Relaxed point defects in CsAlSe2 (C2/c)

Each is one defect in a periodic cell, named by the atoms that it adds and removes. Nearby atoms may have rearranged, and its site needn't be the most stable one. Unless it was free, the lattice is the bulk crystal's, which may come from another functional.

Se in place of one Cs atom (Al16Cs15Se33, charge +1), loosely relaxed in r2SCAN:
64
Lattice="0 -11.1124 0 -11.1126 0 0.0041 2.7759 0 -16.6753" pbc="T T T"
Se -3.448 -8.91 -15.318
Se 2.207 -3.451 -15.32
Cs 2.026 -9.084 -15.217
Se -0.611 -6.278 -15.245
Se -6.28 -0.612 -15.243
Cs -3.733 -3.726 -15.097
Cs -0.757 -0.752 -15.026
Al -4.781 -10.341 -14.003
Al 0.772 -4.779 -14.005
Al -2.051 -7.628 -13.805
Al -7.631 -2.05 -13.801
Se -6.841 -6.832 -13.639
Se -0.614 -9.017 -12.522
Se -6.239 -8.846 -12.506
Se -8.852 -6.237 -12.497
Se -3.367 -6.159 -12.472
Se -0.601 -3.586 -12.504
Se -6.161 -3.358 -12.462
Se -9.024 -0.611 -12.527
Se -3.593 -0.595 -12.493
Al -2.093 -10.345 -11.222
Al 0.761 -2.088 -11.23
Al -4.689 -7.51 -11.091
Al -7.515 -4.682 -11.087
Cs -3.393 -3.394 -10.053
Cs -9.098 -9.107 -9.943
Cs -0.724 -6.275 -9.937
Cs -6.293 -0.706 -9.937
Se -0.718 -0.717 -9.866
Se -3.477 -9.028 -9.708
Se -6.197 -6.193 -9.75
Se -9.037 -3.468 -9.708
Se 0.688 -7.656 -6.978
Se -4.85 -2.083 -6.983
Se -7.642 -10.42 -6.908
Se -2.095 -4.861 -6.923
Cs -2.092 -10.445 -6.609
Cs -4.871 -7.645 -6.571
Cs -7.641 -4.866 -6.588
Cs 0.672 -2.087 -6.596
Al -9.06 -9.021 -5.499
Al -0.689 -6.28 -5.517
Al -3.495 -3.455 -5.506
Al -6.225 -0.722 -5.507
Se 0.689 -10.463 -4.204
Se -4.877 -10.399 -4.185
Se -7.622 -7.656 -4.206
Se -2.125 -7.648 -4.213
Se -4.851 -4.892 -4.198
Se 0.678 -4.843 -4.221
Se -7.67 -2.075 -4.207
Se -2.064 -2.104 -4.18
Al -0.669 -9.002 -2.894
Al -9.074 -6.291 -2.895
Al -6.249 -3.468 -2.894
Al -3.52 -0.742 -2.877
Cs -7.661 -10.388 -1.76
Cs -4.879 -7.604 -1.801
Cs -2.051 -4.884 -1.76
Cs -10.381 -2.101 -1.799
Se -2.103 -10.429 -1.512
Se -7.664 -4.877 -1.532
Se -10.431 -7.643 -1.428
Se -4.891 -2.105 -1.41

Se in place of one Cs atom (Al16Cs15Se33, charge -1), relaxed in r2SCAN:
64
Lattice="0 -11.1124 0 -11.1126 0 0.0041 2.7759 0 -16.6753" pbc="T T T"
Se -3.46 -9.044 -15.361
Se 2.071 -3.462 -15.362
Se -0.68 -6.288 -15.274
Se -6.283 -0.687 -15.269
Cs -6.237 -6.233 -15.013
Cs -3.488 -3.486 -14.974
Cs -0.731 -0.732 -15.009
Cs 2.059 -9.051 -14.939
Al -4.85 -10.387 -13.889
Al -2.077 -7.709 -13.873
Al 0.728 -4.852 -13.892
Al -7.707 -2.08 -13.867
Se -0.655 -9.088 -12.577
Se -6.291 -8.987 -12.632
Se -8.99 -6.293 -12.626
Se -0.732 -3.53 -12.564
Se -3.537 -0.735 -12.555
Se 2.02 -0.657 -12.582
Se -3.389 -6.226 -12.548
Se -6.223 -3.384 -12.536
Al -4.754 -7.74 -11.358
Al -7.741 -4.754 -11.355
Al -2.117 -10.429 -11.27
Al 0.681 -2.114 -11.27
Cs -3.41 -3.423 -10.071
Cs -0.278 -6.59 -10.039
Se -6.105 -6.108 -10.044
Cs -6.613 -0.246 -10.009
Se -0.755 -0.753 -9.861
Se -3.47 -9.043 -9.8
Se -9.048 -3.472 -9.798
Se -7.598 -7.622 -9.003
Se -2.112 -4.914 -6.867
Se -4.92 -2.117 -6.939
Se 0.573 -7.752 -6.81
Se -7.752 -10.532 -6.748
Cs -2.095 -10.43 -6.638
Cs -4.915 -7.724 -6.624
Cs -7.73 -4.919 -6.628
Cs 0.678 -2.097 -6.632
Al -3.536 -3.49 -5.494
Al -9.111 -9.068 -5.392
Al -0.744 -6.323 -5.411
Al -6.277 -0.784 -5.426
Se -4.889 -10.435 -4.151
Se -4.901 -4.939 -4.185
Se -2.09 -2.117 -4.182
Se 0.632 -10.508 -4.081
Se -7.652 -7.681 -4.12
Se -2.194 -7.682 -4.097
Se 0.653 -4.864 -4.137
Se -7.715 -2.16 -4.124
Al -0.726 -9.037 -2.809
Al -9.099 -6.315 -2.825
Al -6.247 -3.508 -2.849
Al -3.526 -0.766 -2.848
Cs -7.665 -10.463 -1.697
Cs -4.894 -7.663 -1.729
Cs -2.127 -4.882 -1.702
Cs -10.443 -2.117 -1.722
Se -2.136 -10.466 -1.434
Se -7.659 -4.906 -1.448
Se -4.878 -2.147 -1.377
Se -10.464 -7.668 -1.343

Se in place of one Cs atom (Al16Cs15Se33, charge -3), relaxed in r2SCAN:
64
Lattice="0 -11.1124 0 -11.1126 0 0.0041 2.7759 0 -16.6753" pbc="T T T"
Se -3.536 -9.071 -15.385
Se 2.052 -3.524 -15.362
Se -0.704 -6.4 -15.273
Se -6.393 -0.702 -15.269
Cs -6.25 -6.24 -15.026
Cs -0.74 -0.73 -14.989
Cs 2.043 -9.072 -14.928
Cs -3.51 -3.491 -14.942
Al -4.95 -10.401 -13.91
Al -2.148 -7.788 -13.86
Al 0.708 -4.949 -13.905
Al -7.776 -2.129 -13.84
Se -0.756 -9.206 -12.567
Se -6.364 -9.006 -12.623
Se -9.01 -6.362 -12.614
Se -3.483 -6.314 -12.555
Se -0.78 -3.647 -12.63
Se -3.654 -0.773 -12.624
Se 1.904 -0.743 -12.561
Se -6.314 -3.474 -12.535
Al -2.237 -10.549 -11.256
Al -4.916 -7.713 -11.257
Al 0.56 -2.232 -11.261
Al -7.719 -4.909 -11.247
Cs -3.638 -3.637 -10.081
Cs -0.416 -6.779 -10.012
Se -1.16 -1.16 -9.974
Cs -6.832 -0.342 -9.949
Se -3.592 -9.124 -9.814
Se -6.277 -6.275 -9.846
Se -9.137 -3.583 -9.808
Se 0.995 -10.101 -8.502
Se 0.92 -7.017 -6.859
Se -4.747 -1.985 -6.912
Cs -2.071 -10.383 -6.774
Se -7.097 -10.141 -6.75
Se -2.013 -4.731 -6.823
Cs 0.741 -2.045 -6.751
Al -9.38 -9.27 -6.471
Cs -4.775 -7.51 -6.539
Cs -7.545 -4.759 -6.542
Al -3.406 -3.338 -5.453
Al -0.553 -6.031 -5.352
Al -6.026 -0.591 -5.391
Se -10.345 -10.314 -4.441
Se -2.008 -7.52 -4.168
Se -7.489 -7.481 -4.117
Se -4.774 -4.766 -4.129
Se -7.542 -1.96 -4.149
Se -1.932 -2.033 -4.126
Se -4.66 -10.318 -4.024
Se -10.376 -4.63 -3.92
Al -0.5 -8.933 -2.988
Al -8.888 -6.194 -2.854
Al -6.147 -3.343 -2.807
Al -3.314 -0.664 -2.778
Cs -7.688 -10.223 -1.926
Cs -4.855 -7.525 -1.771
Cs -10.334 -1.913 -1.765
Cs -2.052 -4.853 -1.682
Se -1.839 -10.364 -1.474
Se -10.327 -7.611 -1.408
Se -7.573 -4.676 -1.38
Se -4.736 -2.026 -1.338

Se in place of one Cs atom (Al16Cs15Se33, charge -2, atomic moments summing to 0.6 μB), relaxed in r2SCAN:
64
Lattice="0 -11.1124 0 -11.1126 0 0.0041 2.7759 0 -16.6753" pbc="T T T"
Se -3.518 -9.031 -15.394
Se 2.067 -3.48 -15.373
Se -0.696 -6.316 -15.291
Se -6.337 -0.668 -15.292
Cs -6.245 -6.22 -15.023
Cs -3.513 -3.481 -14.985
Cs -0.73 -0.713 -15.014
Cs 2.062 -9.039 -14.927
Al -4.913 -10.366 -13.908
Al -2.129 -7.721 -13.893
Al 0.724 -4.884 -13.904
Al -7.733 -2.087 -13.87
Se -0.715 -9.128 -12.614
Se -6.324 -8.971 -12.614
Se -8.985 -6.304 -12.624
Se -3.46 -6.249 -12.582
Se -0.753 -3.557 -12.61
Se -6.27 -3.427 -12.562
Se -3.595 -0.734 -12.617
Se 1.964 -0.679 -12.598
Al -2.19 -10.458 -11.296
Al -4.868 -7.66 -11.27
Al -7.683 -4.845 -11.267
Al 0.634 -2.148 -11.277
Cs -0.463 -6.565 -10.142
Cs -3.536 -3.485 -10.127
Cs -6.677 -0.373 -9.999
Se -6.225 -6.205 -9.873
Se -0.937 -0.891 -9.935
Se -3.517 -9.055 -9.82
Se -9.094 -3.513 -9.813
Se -9.57 -10.357 -8.004
Se -4.76 -2.028 -6.956
Se 0.63 -7.26 -6.909
Se -2.112 -4.799 -6.843
Cs -1.927 -10.312 -6.741
Se -6.997 -10.087 -6.748
Cs -7.65 -4.854 -6.671
Cs 0.573 -2.262 -6.657
Cs -4.695 -7.478 -6.639
Al -9.178 -9.072 -5.91
Al -3.478 -3.39 -5.465
Al -0.69 -6.111 -5.369
Al -6.026 -0.669 -5.43
Se -10.398 -10.4 -4.258
Se -7.72 -7.639 -4.311
Se -4.856 -4.836 -4.17
Se -7.604 -2.002 -4.226
Se -4.7 -10.35 -4.069
Se -2.087 -7.57 -4.086
Se -2.02 -2.085 -4.111
Se 0.662 -4.713 -3.997
Al -0.592 -8.989 -2.883
Al -9.02 -6.274 -2.906
Al -6.223 -3.396 -2.874
Al -3.399 -0.698 -2.775
Cs -7.669 -10.335 -1.851
Cs -4.931 -7.574 -1.803
Cs -10.376 -1.989 -1.752
Cs -2.108 -4.853 -1.678
Se -7.611 -4.829 -1.49
Se -1.958 -10.41 -1.415
Se -10.36 -7.635 -1.386
Se -4.856 -2.064 -1.374

Se in place of one Al atom (Al15Cs16Se33, charge +1), relaxed in r2SCAN:
64
Lattice="0 -11.1124 0 -11.1126 0 0.0041 2.7759 0 -16.6753" pbc="T T T"
Se -3.478 -9.02 -15.286
Se 2.095 -3.478 -15.288
Se -0.691 -6.254 -15.202
Se -6.254 -0.69 -15.199
Cs -6.249 -6.244 -14.992
Cs -0.691 -0.688 -14.955
Cs 2.056 -9.053 -14.872
Cs -3.451 -3.444 -14.884
Al -4.84 -10.385 -13.809
Al -2.114 -7.658 -13.808
Al 0.726 -4.837 -13.813
Al -7.66 -2.111 -13.805
Se -6.285 -9.011 -12.511
Se -0.667 -9.025 -12.501
Se -9.017 -6.28 -12.504
Se -3.483 -6.21 -12.509
Se -6.214 -3.477 -12.502
Se -0.718 -3.468 -12.506
Se -9.029 -0.668 -12.5
Se -3.473 -0.716 -12.5
Al -2.109 -10.387 -11.193
Al -4.84 -7.655 -11.197
Al -7.66 -4.834 -11.192
Al 0.723 -2.109 -11.194
Cs -9.025 -9.022 -10.088
Cs -0.689 -6.243 -10.074
Cs -3.464 -3.468 -10.081
Cs -6.251 -0.685 -10.062
Se -6.251 -6.248 -9.791
Se -0.69 -0.692 -9.801
Se -3.474 -9.018 -9.724
Se -9.027 -3.475 -9.715
Se -4.851 -2.077 -6.957
Se -7.604 -10.349 -6.865
Se 0.727 -7.609 -6.941
Se -2.018 -4.821 -6.866
Cs -2.121 -10.463 -6.689
Cs -4.832 -7.596 -6.688
Cs -7.611 -4.839 -6.658
Cs 0.726 -2.04 -6.692
Al -9.122 -9.064 -5.509
Al -0.732 -6.343 -5.516
Al -3.488 -3.44 -5.485
Al -6.218 -0.711 -5.49
Se 0.676 -10.5 -4.188
Se -4.867 -10.363 -4.188
Se -7.626 -7.699 -4.161
Se -2.169 -7.659 -4.192
Se -4.851 -4.892 -4.188
Se 0.635 -4.847 -4.17
Se -7.673 -2.074 -4.196
Se -2.029 -2.09 -4.182
Al -0.784 -9.115 -2.928
Al -6.142 -3.36 -2.906
Al -3.489 -0.709 -2.883
Se -9.079 -6.297 -2.763
Cs -4.825 -7.643 -1.655
Cs -10.422 -2.047 -1.653
Cs -7.615 -10.497 -1.643
Cs -2.162 -4.835 -1.646
Se -2.119 -10.448 -1.454
Se -7.447 -4.66 -1.378
Se -4.823 -2.04 -1.399
Se -10.625 -7.839 -1.349

Cs in place of one Se atom (Al16Cs17Se31, charge +1), loosely relaxed in r2SCAN:
64
Lattice="0 -11.1124 0 -11.1126 0 0.0041 2.7759 0 -16.6753" pbc="T T T"
Cs 2.394 -9.505 -15.484
Se -3.216 -8.945 -15.309
Se 2.127 -3.254 -15.281
Se -6.049 -0.718 -15.318
Cs -6.257 -6.108 -15.06
Cs -3.367 -3.491 -14.975
Cs -0.698 -0.615 -14.957
Se -0.178 -6.334 -14.808
Al -4.629 -10.385 -13.97
Al -7.574 -1.94 -13.842
Al -1.974 -7.592 -13.704
Al 1.083 -4.551 -13.495
Se -6.126 -9.04 -12.764
Se -3.461 -6.145 -12.517
Se -0.738 -3.369 -12.503
Se -6.201 -3.344 -12.537
Se -3.486 -0.744 -12.52
Se 2.069 -0.525 -12.507
Cs -9.028 -7.762 -12.437
Se -0.814 -9.081 -12.265
Al -8.006 -4.532 -11.531
Al -4.948 -7.578 -11.312
Al 0.614 -1.964 -11.183
Al -2.328 -10.407 -11.06
Se -6.701 -6.283 -10.19
Cs -3.607 -3.504 -10.054
Cs -6.251 -0.599 -10.074
Cs -0.711 -6.123 -9.962
Se -3.718 -8.955 -9.712
Se -9.083 -3.274 -9.738
Se -0.936 -0.766 -9.706
Cs -9.418 -9.594 -9.476
Se -4.869 -2.084 -6.957
Se 0.699 -7.592 -6.901
Se -2.108 -4.857 -6.888
Se -7.601 -10.403 -6.803
Cs -7.635 -4.841 -6.72
Cs -2.163 -10.394 -6.588
Cs -4.926 -7.595 -6.619
Cs 0.653 -2.092 -6.562
Al -0.697 -6.233 -5.458
Al -3.508 -3.448 -5.481
Al -6.21 -0.741 -5.455
Al -9.036 -8.977 -5.435
Se -10.412 -10.433 -4.168
Se -4.868 -10.386 -4.161
Se -7.581 -7.607 -4.163
Se -2.141 -7.601 -4.17
Se -4.856 -4.891 -4.165
Se 0.689 -4.801 -4.166
Se -7.666 -2.095 -4.168
Se -2.059 -2.109 -4.16
Al -0.684 -8.98 -2.906
Al -9.029 -6.235 -2.88
Al -6.217 -3.448 -2.858
Al -3.509 -0.738 -2.88
Cs -10.378 -2.082 -1.767
Cs -7.563 -10.384 -1.741
Cs -4.793 -7.593 -1.723
Cs -2.091 -4.848 -1.602
Se -2.111 -10.404 -1.533
Se -7.617 -4.858 -1.454
Se -10.421 -7.599 -1.44
Se -4.855 -2.083 -1.388

Cs in place of one Se atom (Al16Cs17Se31, charge +3), relaxed in r2SCAN:
64
Lattice="0 -11.1124 0 -11.1126 0 0.0041 2.7759 0 -16.6753" pbc="T T T"
Se -3.457 -9.015 -15.31
Se 2.076 -3.455 -15.303
Se -0.706 -6.214 -15.203
Se -6.215 -0.708 -15.231
Cs -0.687 -0.694 -14.951
Cs 2.073 -8.998 -14.945
Cs -6.258 -6.248 -14.949
Cs -3.449 -3.476 -14.918
Al -4.803 -10.394 -13.854
Al -2.12 -7.639 -13.83
Al 0.708 -4.793 -13.82
Al -7.648 -2.108 -13.849
Se -6.263 -9.022 -12.561
Se -9.009 -0.643 -12.554
Se -0.677 -9.014 -12.533
Se -9.026 -6.222 -12.509
Se -3.492 -6.209 -12.515
Se -6.205 -3.491 -12.545
Se -0.709 -3.429 -12.479
Se -3.417 -0.715 -12.537
Al -2.092 -10.375 -11.203
Al -4.846 -7.665 -11.224
Al -7.646 -4.808 -11.196
Al 0.757 -2.061 -11.214
Cs -9.053 -8.937 -10.382
Cs -6.154 -0.724 -10.346
Cs -3.467 -3.49 -10.162
Cs -0.721 -6.238 -10.136
Se -6.277 -6.285 -9.799
Se -0.611 -0.619 -9.786
Se -3.517 -9.055 -9.729
Se -8.95 -3.368 -9.707
Cs -7.908 -10.711 -6.983
Se 0.608 -7.593 -6.941
Se -2.152 -4.927 -6.905
Se -4.811 -2.177 -6.926
Cs 0.343 -2.416 -6.783
Cs -2.102 -10.432 -6.732
Cs -4.715 -7.478 -6.736
Cs -7.649 -4.889 -6.73
Al -0.782 -6.233 -5.446
Al -3.452 -3.564 -5.435
Al -9.66 -8.412 -4.932
Al -5.628 -1.337 -4.914
Se 0.663 -10.471 -4.235
Se -4.865 -10.387 -4.22
Se -2.161 -7.668 -4.153
Se -7.609 -7.643 -4.216
Se 0.662 -4.842 -4.161
Se -7.695 -2.123 -4.23
Se -2.062 -2.119 -4.15
Se -4.886 -4.941 -4.14
Al -0.755 -9.053 -2.832
Al -9.042 -6.226 -2.827
Al -6.279 -3.536 -2.824
Al -3.448 -0.705 -2.829
Cs -7.649 -10.426 -1.623
Cs -4.853 -7.634 -1.588
Cs -2.096 -4.877 -1.596
Cs -10.414 -2.084 -1.602
Se -10.382 -7.714 -1.483
Se -4.942 -2.04 -1.488
Se -2.088 -10.445 -1.428
Se -7.67 -4.87 -1.421

Cs in place of one Se atom (Al16Cs17Se31, charge -1), loosely relaxed in r2SCAN:
64
Lattice="0 -11.1124 0 -11.1126 0 0.0041 2.7759 0 -16.6753" pbc="T T T"
Se -3.577 -8.995 -15.378
Se -0.874 -6.359 -15.424
Se 2.207 -3.311 -15.343
Se -6.425 -0.392 -15.329
Cs 1.884 -8.813 -15.04
Cs -6.251 -6.1 -14.985
Cs -3.198 -3.613 -14.943
Cs -0.629 -0.762 -14.94
Al -2.157 -7.632 -13.991
Al -4.927 -10.29 -13.927
Al -7.656 -1.908 -13.918
Al 1.555 -5.054 -13.615
Se -3.534 -0.645 -12.669
Se -3.504 -6.229 -12.582
Se -6.033 -3.105 -12.648
Se -6.339 -8.951 -12.514
Se -0.753 -8.991 -12.515
Se -0.402 -3.878 -12.455
Se 1.975 -0.605 -12.534
Al -7.776 -4.31 -11.505
Al -2.222 -10.387 -11.276
Cs -9.029 -7.355 -11.253
Al -4.905 -7.551 -11.211
Al 0.709 -2.219 -11.247
Cs -3.524 -3.457 -10.279
Cs -6.113 -0.564 -10.127
Cs -1.152 -6.362 -9.925
Se -6.18 -5.99 -9.917
Se -1.049 -0.935 -9.935
Se -3.57 -9.03 -9.762
Se -8.85 -2.991 -9.565
Cs -9.5 -10.224 -9.399
Se 0.737 -7.621 -6.997
Se -2.078 -4.836 -6.874
Se -4.814 -2.076 -6.948
Se -7.484 -10.342 -6.784
Cs -4.886 -7.569 -6.679
Cs -7.594 -4.801 -6.74
Cs -2.153 -10.462 -6.646
Cs 0.607 -2.141 -6.549
Al -9.006 -8.961 -5.473
Al -0.657 -6.265 -5.501
Al -3.482 -3.441 -5.455
Al -6.153 -0.734 -5.442
Se -10.404 -10.422 -4.23
Se -4.811 -10.38 -4.155
Se -7.588 -7.577 -4.19
Se -2.098 -7.641 -4.216
Se -4.844 -4.886 -4.161
Se 0.698 -4.823 -4.193
Se -7.65 -2.082 -4.194
Se -2.037 -2.103 -4.125
Al -0.652 -8.992 -2.891
Al -9.038 -6.238 -2.866
Al -6.214 -3.438 -2.862
Al -3.468 -0.711 -2.833
Cs -7.645 -10.398 -1.718
Cs -4.878 -7.655 -1.733
Cs -10.383 -2.056 -1.692
Se -2.031 -10.413 -1.482
Cs -2.068 -4.883 -1.532
Se -7.645 -4.819 -1.476
Se -10.393 -7.632 -1.428
Se -4.865 -2.061 -1.391

Cs in place of one Se atom (Al16Cs17Se31, charge +2, atomic moments summing to 0.3 μB), relaxed in r2SCAN:
64
Lattice="0 -11.1124 0 -11.1126 0 0.0041 2.7759 0 -16.6753" pbc="T T T"
Se -3.467 -9.018 -15.308
Se 2.077 -3.464 -15.308
Se -0.71 -6.229 -15.224
Se -6.229 -0.71 -15.242
Cs 2.061 -9.016 -14.971
Cs -6.256 -6.247 -14.975
Cs -0.692 -0.688 -14.975
Cs -3.468 -3.486 -14.947
Al -4.822 -10.397 -13.858
Al -7.653 -2.111 -13.854
Al -2.122 -7.643 -13.838
Al 0.704 -4.812 -13.838
Se -6.275 -9.027 -12.557
Se 2.092 -0.655 -12.559
Se -0.686 -9.019 -12.532
Se -3.499 -6.216 -12.523
Se 2.079 -6.242 -12.525
Se -6.215 -3.49 -12.541
Se -0.716 -3.439 -12.511
Se -3.442 -0.718 -12.538
Al -2.104 -10.385 -11.208
Al -4.854 -7.668 -11.226
Al -7.657 -4.824 -11.205
Al 0.736 -2.075 -11.223
Cs -9.072 -8.967 -10.329
Cs -6.189 -0.735 -10.29
Cs -0.721 -6.221 -10.122
Cs -3.458 -3.49 -10.145
Se -6.284 -6.289 -9.802
Se -0.641 -0.645 -9.799
Se -3.523 -9.057 -9.735
Se -8.983 -3.403 -9.729
Se 0.606 -7.598 -7.009
Se -4.814 -2.177 -7.011
Se -2.119 -4.885 -6.892
Cs -7.681 -10.486 -6.707
Cs -2.107 -10.446 -6.703
Cs -4.668 -7.43 -6.72
Cs -7.652 -4.885 -6.701
Cs 0.416 -2.345 -6.731
Al -0.744 -6.25 -5.465
Al -3.479 -3.514 -5.445
Al -9.794 -8.305 -4.877
Al -5.514 -1.473 -4.869
Se 0.657 -10.467 -4.239
Se -4.87 -10.41 -4.237
Se -7.633 -7.651 -4.233
Se -2.15 -7.672 -4.166
Se -4.888 -4.942 -4.155
Se 0.681 -4.843 -4.166
Se -7.69 -2.125 -4.239
Se -2.05 -2.103 -4.153
Al -0.731 -9.051 -2.833
Al -9.048 -6.258 -2.826
Al -6.258 -3.501 -2.832
Al -3.488 -0.728 -2.832
Cs -7.651 -10.441 -1.672
Cs -4.866 -7.652 -1.648
Cs -2.102 -4.881 -1.646
Cs -10.411 -2.087 -1.649
Se -2.105 -10.441 -1.438
Se -10.399 -7.703 -1.426
Se -7.655 -4.878 -1.435
Se -4.92 -2.067 -1.407

Al in place of one Se atom (Al17Cs16Se31, charge +1), relaxed in r2SCAN:
64
Lattice="0 -11.1124 0 -11.1126 0 0.0041 2.7759 0 -16.6753" pbc="T T T"
Se 1.829 -3.144 -15.625
Se -0.987 -6.189 -15.443
Se -3.511 -9.055 -15.266
Cs -6.106 -6.436 -15.196
Se -6.29 -0.721 -15.154
Cs 2.025 -9.026 -15.044
Cs -3.611 -3.439 -14.99
Cs -0.771 -0.645 -15.013
Al 0.723 -4.886 -14.425
Al -7.863 -2.115 -13.924
Al -4.895 -10.381 -13.784
Al -2.162 -7.634 -13.844
Se -6.811 -3.922 -12.728
Se -6.317 -8.947 -12.47
Se -0.632 -8.94 -12.548
Se -3.484 -6.17 -12.515
Al 2.055 -5.636 -12.483
Se -3.473 -0.716 -12.513
Se 2.06 -0.641 -12.517
Se -0.09 -3.956 -12.259
Al -2.058 -10.38 -11.234
Al -4.794 -7.637 -11.176
Al 0.916 -2.116 -11.07
Al -7.656 -4.861 -10.591
Cs -8.975 -9.021 -9.973
Cs -3.354 -3.437 -10.038
Cs -6.186 -0.643 -10.015
Se -0.667 -0.721 -9.85
Cs -0.881 -6.454 -9.8
Se -3.447 -9.058 -9.746
Se -5.965 -6.197 -9.573
Se -8.769 -3.131 -9.372
Se -4.861 -2.112 -6.977
Se -7.642 -10.433 -6.868
Se 0.723 -7.659 -6.941
Se -2.089 -4.871 -6.858
Cs -2.091 -10.471 -6.621
Cs -4.864 -7.701 -6.516
Cs -7.628 -4.905 -6.499
Cs 0.649 -2.081 -6.5
Al -9.049 -9.035 -5.461
Al -0.669 -6.302 -5.486
Al -3.517 -3.458 -5.481
Al -6.223 -0.752 -5.499
Se 0.688 -10.469 -4.168
Se -4.88 -10.429 -4.166
Se -2.123 -7.677 -4.207
Se -4.868 -4.907 -4.166
Se 0.677 -4.859 -4.167
Se -7.668 -2.097 -4.179
Se -2.081 -2.107 -4.154
Se -7.624 -7.689 -4.123
Al -0.696 -9.032 -2.879
Al -9.081 -6.304 -2.854
Al -6.23 -3.457 -2.86
Al -3.527 -0.753 -2.843
Cs -4.884 -7.699 -1.816
Cs -2.121 -4.899 -1.833
Cs -10.394 -2.078 -1.835
Cs -7.656 -10.468 -1.709
Se -2.106 -10.432 -1.48
Se -7.659 -4.873 -1.489
Se -10.47 -7.658 -1.398
Se -4.886 -2.112 -1.365

Al in place of one Se atom (Al17Cs16Se31, charge +3), loosely relaxed in r2SCAN:
64
Lattice="0 -11.1124 0 -11.1126 0 0.0041 2.7759 0 -16.6753" pbc="T T T"
Se -3.452 -9.028 -15.286
Se 2.081 -3.467 -15.319
Se -0.704 -6.244 -15.238
Se -6.245 -0.712 -15.208
Cs 2.049 -9.016 -14.914
Cs -6.267 -6.235 -14.918
Cs -3.473 -3.476 -14.876
Cs -0.693 -0.673 -14.909
Al 0.722 -4.834 -13.851
Al -4.834 -10.393 -13.822
Al -2.096 -7.659 -13.825
Al -7.678 -2.112 -13.828
Se -0.704 -3.454 -12.552
Se -6.292 -9.026 -12.542
Se -0.666 -9.032 -12.518
Se 2.087 -6.272 -12.538
Se -3.493 -6.237 -12.544
Se -6.233 -3.481 -12.534
Se -3.461 -0.715 -12.523
Se 2.081 -0.653 -12.54
Al -2.115 -10.381 -11.206
Al -4.852 -7.672 -11.23
Al -7.669 -4.834 -11.221
Al 0.716 -2.086 -11.234
Cs -3.423 -3.545 -10.31
Cs -9.027 -9.033 -10.192
Cs -0.68 -6.256 -10.168
Cs -6.233 -0.7 -10.171
Se -6.269 -6.269 -9.825
Se -9.022 -3.439 -9.753
Se -0.688 -0.68 -9.82
Se -3.504 -9.028 -9.734
Se -4.471 -2.193 -7.29
Se 0.717 -7.699 -6.95
Se -1.928 -4.952 -6.957
Cs -7.839 -5.037 -6.874
Cs -2.013 -10.336 -6.782
Cs -4.748 -7.42 -6.781
Cs 0.546 -2.133 -6.834
Al -3.13 -3.411 -5.686
Al -0.621 -6.317 -5.459
Al -9.175 -8.853 -5.303
Al -5.557 -1.984 -5.273
Al -7.415 -10.719 -5.088
Se -5.008 -10.773 -4.552
Se -5.074 -4.301 -4.422
Se -7.817 -1.962 -4.434
Se -2.182 -7.599 -4.198
Se -10.41 -4.809 -4.191
Se 0.646 -10.418 -4.085
Se -7.563 -7.588 -4.084
Se -2.003 -2.031 -4.132
Al -0.77 -8.939 -2.831
Al -9.102 -6.224 -2.826
Al -3.525 -0.726 -2.829
Al -6.401 -3.272 -2.686
Cs -4.875 -7.597 -1.594
Cs -2.093 -4.864 -1.621
Cs -10.472 -2.036 -1.572
Se -2.266 -10.322 -1.505
Cs -7.841 -10.235 -1.363
Se -10.496 -7.572 -1.393
Se -7.717 -4.75 -1.446
Se -5.065 -1.855 -1.371

Al in place of one Se atom (Al17Cs16Se31, charge +5), loosely relaxed in r2SCAN:
64
Lattice="0 -11.1124 0 -11.1126 0 0.0041 2.7759 0 -16.6753" pbc="T T T"
Se -0.699 -6.25 -15.251
Se 2.085 -3.483 -15.34
Se -3.44 -9.021 -15.24
Se -6.256 -0.737 -15.16
Cs 2.055 -9.021 -14.861
Cs -6.266 -6.236 -14.882
Cs -3.47 -3.493 -14.852
Cs -0.68 -0.687 -14.885
Al 0.719 -4.835 -13.863
Al -4.83 -10.402 -13.781
Al -2.078 -7.636 -13.8
Al -7.7 -2.152 -13.809
Se -6.296 -9.021 -12.55
Se 2.078 -6.279 -12.56
Se -0.718 -3.455 -12.578
Se 2.072 -0.668 -12.55
Se -0.656 -9.032 -12.522
Se -3.496 -6.22 -12.544
Se -6.233 -3.497 -12.532
Se -3.447 -0.735 -12.529
Al 0.708 -2.103 -11.255
Al -2.102 -10.393 -11.229
Al -4.851 -7.669 -11.249
Al -7.678 -4.854 -11.239
Cs -9.031 -9.028 -10.266
Cs -0.718 -6.2 -10.272
Cs -3.447 -3.503 -10.302
Cs -6.261 -0.702 -10.24
Se -3.498 -9.039 -9.773
Se -6.276 -6.283 -9.84
Se -9.038 -3.463 -9.779
Se -0.682 -0.692 -9.833
Se 0.544 -7.51 -7.19
Se -4.695 -2.204 -7.194
Cs -7.636 -4.866 -6.979
Cs -2.075 -10.42 -6.943
Cs -4.69 -7.445 -6.935
Se -2.079 -4.856 -6.948
Cs 0.516 -2.249 -6.933
Al -0.757 -6.229 -5.565
Al -3.399 -3.484 -5.569
Al -9.629 -8.306 -5.307
Al -5.622 -1.442 -5.292
Se -10.138 -10.406 -4.357
Se -5.125 -10.434 -4.361
Se -7.536 -7.902 -4.317
Se -2.065 -7.738 -4.262
Se -10.281 -4.971 -4.292
Se -5.006 -4.716 -4.295
Se -7.734 -1.819 -4.32
Al -7.626 -10.415 -4.204
Se -2.107 -1.978 -4.245
Al -0.687 -8.967 -2.813
Al -9.065 -6.275 -2.775
Al -6.229 -3.417 -2.776
Al -3.484 -0.744 -2.796
Cs -2.108 -4.858 -1.595
Se -2.074 -10.414 -1.534
Cs -4.823 -7.623 -1.506
Se -7.637 -4.856 -1.513
Cs -10.449 -2.107 -1.519
Se -10.301 -7.764 -1.412
Se -4.996 -1.935 -1.402
Cs -7.692 -10.431 -1.039
